Relaxed point defects in Y2Al25N27 (F222)

Each is one defect in a periodic cell, named by the atoms that it adds and removes. Nearby atoms may have rearranged, and its site needn't be the most stable one. Unless it was free, the lattice is the bulk crystal's, which may come from another functional.

Be in place of one Al atom (Al74BeN81Y6, charge -1), loosely relaxed in r2SCAN:
162
Lattice="-6.6514 6.6508 0 -6.6514 -6.6508 0 0 6.6508 19.9843" pbc="T T T"
Y -6.65 -2.16 0
Y -11.139 -2.108 0.005
Al -4.43 -0.002 -0.001
Be -0.006 0.006 -0.002
Y -2.167 2.111 0.009
N -9.848 -0.971 1.339
N -5.417 -0.976 1.335
N -12.35 0.952 1.331
N -7.888 0.972 1.335
N -3.458 0.972 1.338
N -7.609 5.699 1.33
N -9.977 3.324 1.441
N -7.75 -3.32 1.49
N -5.555 3.319 1.488
Al -11.113 0.01 2.424
Al -6.652 -0.001 2.438
Al -2.194 -0.009 2.424
Al -6.657 -4.498 2.455
Al -8.857 -2.178 2.462
Al -4.409 -2.185 2.453
Al -8.892 2.184 2.453
Al -4.448 2.178 2.462
Al -6.648 4.497 2.451
N -5.537 -3.326 3.52
N -10.001 1.101 3.549
N -7.766 3.326 3.52
N -3.326 3.325 3.526
N -7.739 -1.099 3.555
N -3.302 -1.101 3.55
N -5.565 1.097 3.555
N -1.134 1.1 3.564
N -5.52 5.549 3.563
Al -6.645 -2.227 4.604
Al -8.872 0.002 4.608
Al -4.432 -0.002 4.607
Al -11.09 2.223 4.607
Al -6.658 2.226 4.604
Al -2.22 2.222 4.609
Al -8.866 4.427 4.607
Al -4.432 4.428 4.608
Al -6.652 6.651 4.612
N -7.759 -3.325 5.693
N -9.972 -1.113 5.693
N -5.537 -1.115 5.69
N -12.197 1.113 5.694
N -7.765 1.114 5.69
N -3.331 1.112 5.692
N -9.977 3.324 5.694
N -5.543 3.324 5.693
N -7.756 5.535 5.694
Al -6.651 -0.001 6.754
Al -8.87 2.217 6.763
Al -4.437 2.216 6.762
Al -11.084 4.431 6.763
Al -6.65 4.431 6.763
Al -2.214 4.433 6.763
Al -8.868 6.65 6.757
Al -4.433 6.65 6.757
Al -6.652 8.868 6.763
N -7.758 -1.108 7.84
N -9.977 1.106 7.841
N -5.544 1.106 7.84
N -12.194 3.325 7.843
N -7.759 3.323 7.844
N -3.326 3.324 7.842
N -9.976 5.542 7.841
N -5.541 5.542 7.84
N -7.761 7.758 7.84
Al -6.65 -2.217 8.915
Al -8.867 -0.001 8.914
Al -4.434 -0.001 8.913
Al -11.085 2.215 8.914
Al -6.651 2.215 8.915
Al -2.217 2.215 8.914
Al -8.867 4.434 8.914
Al -4.433 4.434 8.914
Al -6.651 6.65 8.913
N -5.542 -1.109 9.992
N -7.759 1.107 9.992
N -3.325 1.107 9.991
N -9.976 3.325 9.991
N -5.541 3.325 9.991
N -1.108 3.324 9.991
N -7.759 5.542 9.99
N -3.325 5.542 9.991
N -5.542 7.758 9.991
Al -6.65 -0.001 11.07
Al -8.867 2.216 11.068
Al -4.432 2.216 11.068
Al -11.085 4.434 11.068
Al -6.65 4.435 11.067
Al -2.216 4.434 11.068
Al -8.867 6.65 11.069
Al -4.433 6.65 11.069
Al -6.65 8.866 11.068
N -7.76 -1.109 12.142
N -9.975 1.107 12.141
N -5.54 1.107 12.142
N -12.193 3.324 12.139
N -7.759 3.326 12.139
N -3.324 3.325 12.141
N -9.977 5.543 12.141
N -5.543 5.543 12.142
N -7.757 7.757 12.142
Al -6.651 -2.219 13.219
Al -8.867 -0.001 13.225
Al -4.432 -0.001 13.226
Al -11.082 2.217 13.219
Al -6.648 2.218 13.219
Al -2.213 2.217 13.22
Al -8.868 4.432 13.219
Al -4.436 4.434 13.22
Al -6.65 6.65 13.228
N -7.755 1.114 14.288
N -9.975 3.325 14.289
N -5.542 3.326 14.29
N -12.196 5.536 14.289
N -7.764 5.535 14.292
N -3.33 5.537 14.289
N -9.97 7.763 14.29
N -5.536 7.764 14.292
N -7.757 9.974 14.29
Al -6.651 -0.001 15.37
Al -8.864 2.222 15.376
Al -4.43 2.222 15.374
Al -11.088 4.427 15.376
Al -6.656 4.423 15.379
Al -2.219 4.427 15.373
Al -8.871 6.647 15.375
Al -4.43 6.652 15.375
Al -6.644 8.875 15.378
N -5.519 1.1 16.418
N -10 5.549 16.432
N -1.132 5.55 16.418
N -5.564 5.552 16.428
N -7.737 7.748 16.427
N -3.301 7.751 16.433
N -7.764 3.323 16.463
N -3.324 3.324 16.457
N -5.536 9.975 16.461
Al -6.645 2.151 17.532
Al -8.892 4.465 17.529
Al -4.446 4.472 17.519
Al -6.651 6.65 17.545
Al -8.854 8.828 17.52
Al -4.409 8.835 17.53
Al -6.655 11.147 17.526
Al -11.111 6.64 17.557
Al -2.191 6.658 17.558
N -9.977 3.325 18.542
N -5.551 3.33 18.494
N -7.747 9.97 18.493
N -12.346 5.696 18.646
N -7.885 5.674 18.648
N -3.456 5.678 18.644
N -9.846 7.622 18.643
N -5.415 7.624 18.647
N -7.606 0.949 18.657
Y -2.166 4.539 19.975
Al -8.873 6.649 19.982
Y -11.139 8.759 19.975
Y -6.653 8.802 19.982

Be in place of one Al atom (Al74BeN81Y6, charge +1), loosely relaxed in r2SCAN:
162
Lattice="-6.6514 6.6508 0 -6.6514 -6.6508 0 0 6.6508 19.9843" pbc="T T T"
Y -6.66 -2.134 0.018
Y -2.163 -2.103 0.047
Y -11.143 2.1 0.046
Y -6.643 2.131 0.017
Be -6.652 6.649 0.456
N -9.899 -1.014 1.276
N -5.397 -0.962 1.322
N -7.909 0.959 1.322
N -3.406 1.012 1.276
N -7.792 -3.396 1.412
N -12.341 0.949 1.416
N -9.978 3.323 1.448
N -5.512 3.393 1.412
N -7.617 5.701 1.416
Al -8.879 -2.215 2.421
Al -6.652 -0.001 2.436
Al -4.423 2.213 2.422
Al -6.679 -4.482 2.498
Al -4.411 -2.179 2.466
Al -11.091 -0.019 2.474
Al -2.213 0.019 2.476
Al -8.892 2.177 2.467
Al -6.624 4.481 2.497
N -5.546 -3.319 3.506
N -7.749 -1.12 3.506
N -3.309 -1.093 3.545
N -9.995 1.091 3.545
N -5.555 1.12 3.505
N -7.756 3.319 3.505
N -3.326 3.325 3.509
N -1.139 1.111 3.582
N -5.512 5.539 3.581
Al -6.655 -2.222 4.605
Al -8.864 -0.013 4.607
Al -4.44 0.013 4.606
Al -11.09 2.221 4.61
Al -6.648 2.221 4.605
Al -2.231 2.231 4.628
Al -8.864 4.429 4.61
Al -4.422 4.418 4.628
Al -6.652 6.65 4.632
N -7.761 -3.319 5.689
N -9.964 -1.118 5.688
N -5.544 -1.107 5.672
N -12.195 1.116 5.687
N -7.757 1.105 5.672
N -3.339 1.115 5.689
N -9.976 3.325 5.677
N -5.542 3.317 5.689
N -7.759 5.532 5.688
Al -6.65 -0.002 6.76
Al -8.867 2.212 6.756
Al -4.439 2.214 6.774
Al -11.087 4.435 6.756
Al -6.649 4.428 6.765
Al -2.212 4.434 6.774
Al -4.429 6.649 6.757
Al -8.873 6.65 6.757
Al -6.653 8.871 6.764
N -7.756 -1.107 7.842
N -9.974 1.107 7.833
N -5.546 1.105 7.843
N -12.194 3.328 7.835
N -7.761 3.32 7.835
N -3.326 3.324 7.843
N -9.98 5.542 7.833
N -5.54 5.541 7.833
N -7.763 7.759 7.833
Al -6.648 -2.217 8.914
Al -8.867 0.001 8.913
Al -4.434 -0.003 8.913
Al -11.084 2.217 8.905
Al -6.653 2.215 8.915
Al -2.217 2.214 8.913
Al -8.869 4.433 8.906
Al -4.434 4.435 8.913
Al -6.651 6.651 8.904
N -5.541 -1.11 9.996
N -7.76 1.108 9.996
N -3.324 1.106 9.994
N -9.976 3.325 9.986
N -5.544 3.326 9.994
N -1.107 3.323 9.994
N -7.759 5.542 9.983
N -3.326 5.544 9.994
N -5.541 7.759 9.983
Al -6.65 0 11.063
Al -8.87 2.22 11.059
Al -4.433 2.216 11.061
Al -11.081 4.431 11.058
Al -6.655 4.439 11.058
Al -2.216 4.434 11.061
Al -8.863 6.646 11.059
Al -4.437 6.656 11.059
Al -6.645 8.863 11.057
N -7.76 -1.109 12.148
N -9.98 1.112 12.144
N -5.54 1.108 12.148
N -12.188 3.319 12.141
N -7.764 3.331 12.142
N -3.325 3.325 12.147
N -9.971 5.538 12.143
N -5.55 5.551 12.145
N -7.75 7.752 12.144
Al -6.647 -2.226 13.199
Al -8.875 0.003 13.206
Al -4.425 -0.004 13.205
Al -11.081 2.22 13.215
Al -6.653 2.225 13.2
Al -2.206 2.209 13.199
Al -8.87 4.432 13.215
Al -4.444 4.442 13.198
Al -6.65 6.652 13.228
N -7.763 1.121 14.285
N -9.975 3.325 14.316
N -5.549 3.336 14.289
N -12.187 5.527 14.284
N -7.769 5.531 14.319
N -3.34 5.544 14.29
N -9.96 7.755 14.29
N -5.529 7.771 14.319
N -7.75 9.964 14.288
Al -6.65 -0.002 15.304
Al -4.409 2.243 15.317
Al -2.239 4.406 15.316
Al -8.86 2.218 15.374
Al -11.092 4.43 15.374
Al -6.654 4.427 15.379
Al -4.433 6.648 15.377
Al -8.868 6.65 15.377
Al -6.646 8.873 15.379
N -5.51 1.114 16.354
N -5.561 5.545 16.447
N -1.138 5.533 16.354
N -7.74 7.755 16.446
N -7.763 3.298 16.512
N -3.324 3.325 16.461
N -10.03 5.548 16.482
N -3.271 7.749 16.481
N -5.537 10.001 16.513
Al -6.535 2.187 17.456
Al -4.446 4.466 17.524
Al -2.218 6.536 17.481
Al -6.651 6.65 17.547
Al -11.082 6.762 17.482
Al -8.855 8.834 17.524
Al -6.765 11.112 17.456
Al -8.892 4.466 17.565
Al -4.408 8.831 17.565
N -5.547 3.317 18.526
N -7.755 9.983 18.526
N -9.977 3.324 18.614
N -7.887 5.683 18.649
N -9.875 7.628 18.65
N -5.415 7.616 18.649
N -7.213 0.552 18.652
N -3.427 5.672 18.65
N -12.746 6.102 18.654
Y -11.257 4.67 19.895
Y -2.05 8.631 19.897
Al -8.878 6.64 19.978
Al -4.426 6.658 19.979

Be in place of one Al atom (Al74BeN81Y6, atomic moments summing to 0.8 μB), loosely relaxed in r2SCAN:
162
Lattice="-6.6514 6.6508 0 -6.6514 -6.6508 0 0 6.6508 19.9843" pbc="T T T"
Y -6.659 -2.148 0.007
Y -2.171 -2.111 0.007
Y -11.141 2.112 0.008
Y -6.649 2.145 0.007
Be -6.645 6.643 0.211
N -9.861 -0.992 1.318
N -5.41 -0.972 1.328
N -12.348 0.942 1.349
N -7.895 0.967 1.328
N -3.443 0.989 1.319
N -7.606 5.705 1.349
N -9.978 3.323 1.441
N -7.771 -3.352 1.461
N -5.531 3.347 1.46
Al -11.103 -0.003 2.444
Al -6.652 -0.002 2.438
Al -2.2 -0.001 2.445
Al -6.665 -4.496 2.47
Al -8.863 -2.194 2.453
Al -4.41 -2.184 2.456
Al -8.892 2.181 2.456
Al -4.44 2.19 2.453
Al -6.637 4.491 2.468
N -5.541 -3.328 3.509
N -7.742 -1.108 3.536
N -3.303 -1.1 3.544
N -10 1.097 3.543
N -5.562 1.104 3.535
N -7.761 3.325 3.509
N -3.325 3.323 3.521
N -1.134 1.1 3.567
N -5.517 5.546 3.567
Al -6.648 -2.226 4.603
Al -8.869 -0.003 4.606
Al -4.434 0.002 4.607
Al -11.089 2.221 4.608
Al -6.654 2.224 4.603
Al -2.223 2.223 4.616
Al -8.864 4.427 4.608
Al -4.428 4.424 4.616
Al -6.651 6.649 4.621
N -7.759 -3.324 5.688
N -9.969 -1.115 5.687
N -5.539 -1.114 5.68
N -12.196 1.114 5.689
N -7.763 1.111 5.68
N -3.333 1.112 5.688
N -9.976 3.324 5.685
N -5.543 3.321 5.688
N -7.757 5.534 5.69
Al -6.651 -0.002 6.753
Al -8.869 2.215 6.76
Al -4.438 2.214 6.765
Al -11.085 4.432 6.76
Al -6.65 4.429 6.763
Al -2.213 4.433 6.764
Al -8.871 6.649 6.757
Al -4.431 6.649 6.756
Al -6.652 8.869 6.763
N -7.758 -1.107 7.837
N -9.977 1.107 7.836
N -5.546 1.105 7.837
N -12.194 3.326 7.838
N -7.761 3.323 7.838
N -3.326 3.325 7.838
N -9.978 5.542 7.836
N -5.541 5.542 7.835
N -7.762 7.758 7.835
Al -6.65 -2.215 8.912
Al -8.867 0 8.911
Al -4.435 0 8.911
Al -11.084 2.217 8.91
Al -6.652 2.215 8.912
Al -2.218 2.216 8.911
Al -8.868 4.434 8.91
Al -4.433 4.434 8.911
Al -6.651 6.651 8.908
N -5.543 -1.108 9.99
N -7.76 1.108 9.99
N -3.325 1.108 9.988
N -9.977 3.326 9.987
N -5.543 3.326 9.988
N -1.108 3.325 9.988
N -7.759 5.543 9.985
N -3.326 5.543 9.988
N -5.542 7.759 9.985
Al -6.651 0.001 11.064
Al -8.868 2.218 11.062
Al -4.433 2.217 11.062
Al -11.085 4.435 11.062
Al -6.652 4.437 11.061
Al -2.217 4.435 11.062
Al -8.866 6.65 11.062
Al -4.435 6.653 11.062
Al -6.649 8.866 11.06
N -7.761 -1.108 12.141
N -9.978 1.11 12.139
N -5.541 1.109 12.141
N -12.192 3.324 12.137
N -7.761 3.329 12.137
N -3.325 3.325 12.14
N -9.975 5.542 12.139
N -5.547 5.547 12.139
N -7.755 7.756 12.139
Al -6.651 -2.221 13.208
Al -8.871 0.002 13.214
Al -4.43 -0.001 13.214
Al -11.083 2.219 13.213
Al -6.651 2.222 13.208
Al -2.211 2.214 13.207
Al -8.87 4.434 13.213
Al -4.44 4.437 13.207
Al -6.651 6.652 13.223
N -7.76 1.118 14.284
N -9.977 3.327 14.295
N -5.546 3.331 14.287
N -12.194 5.533 14.284
N -7.767 5.535 14.299
N -3.335 5.541 14.287
N -9.967 7.761 14.288
N -5.536 7.768 14.298
N -7.756 9.971 14.287
Al -6.652 0 15.339
Al -4.423 2.232 15.347
Al -2.23 4.419 15.347
Al -8.865 2.223 15.368
Al -11.09 4.429 15.37
Al -6.657 4.427 15.373
Al -8.87 6.65 15.371
Al -4.434 6.652 15.37
Al -6.646 8.875 15.375
N -5.515 1.106 16.391
N -10.01 5.548 16.449
N -1.136 5.543 16.39
N -5.565 5.552 16.432
N -7.74 7.752 16.433
N -3.295 7.754 16.445
N -7.767 3.317 16.476
N -3.326 3.326 16.459
N -5.536 9.985 16.48
Al -6.603 2.174 17.489
Al -8.89 4.468 17.538
Al -4.45 4.473 17.517
Al -2.21 6.612 17.516
Al -11.096 6.69 17.521
Al -6.653 6.652 17.542
Al -8.855 8.831 17.519
Al -4.411 8.832 17.54
Al -6.702 11.129 17.494
N -5.554 3.329 18.505
N -7.752 9.975 18.507
N -7.506 0.849 18.623
N -9.974 3.324 18.572
N -7.887 5.68 18.647
N -3.445 5.679 18.644
N -12.455 5.806 18.636
N -9.861 7.626 18.646
N -5.417 7.623 18.649
Y -11.168 4.581 19.968
Al -8.873 6.649 19.979
Al -4.432 6.651 19.98
Y -2.13 8.712 19.969
